Relaxed surfaces of LaY2C6 (C2/m)

Miller indices refer to the conventional cell with roughly a = 7.4 Å, b = 3.7 Å, c = 9.9 Å, beta = 98.5°. A slab's termination, or an adsorbate's site, needn't be the most stable one. Unless it was free, the lattice is the bulk crystal's, which may come from another functional.

A (112) slab (24 C, 4 La and 8 Y atoms), relaxed in r2SCAN:
36
Lattice="4.1507 0 0 -2.0684 12.1574 0 0 0 23.8244" pbc="T T F"
C 3.685 0.254 7.743
C -1.561 11.581 7.74
La 1.732 2.054 7.934
C -0.229 3.795 7.906
C 2.933 4.616 7.928
C -0.884 7.684 7.949
C 2.254 8.468 7.906
Y 0.346 10.035 8.064
Y 1.021 6.123 8.157
C 0.879 9.563 10.533
C -0.119 10.403 10.51
C 2.214 1.757 10.587
C 1.216 2.59 10.585
Y 3.451 4.099 10.615
C 1.565 5.683 10.624
C 0.537 6.478 10.627
Y -1.353 8.063 10.646
La -2.061 12.155 10.585
Y 1.745 2.076 13.178
C -0.145 3.661 13.198
C 2.978 4.456 13.201
Y 1.092 6.04 13.209
C -0.824 7.548 13.24
C 2.329 8.382 13.238
La 0.385 10.141 13.239
C 3.664 0.575 13.292
C -1.558 11.893 13.314
Y -0.629 4.015 15.667
Y 0.046 0.103 15.76
C 2.289 1.671 15.918
C 1.276 2.455 15.876
C 1.61 5.523 15.896
C 0.622 6.344 15.918
La -1.34 8.085 15.89
C 0.858 9.884 16.081
C -0.115 10.715 16.084
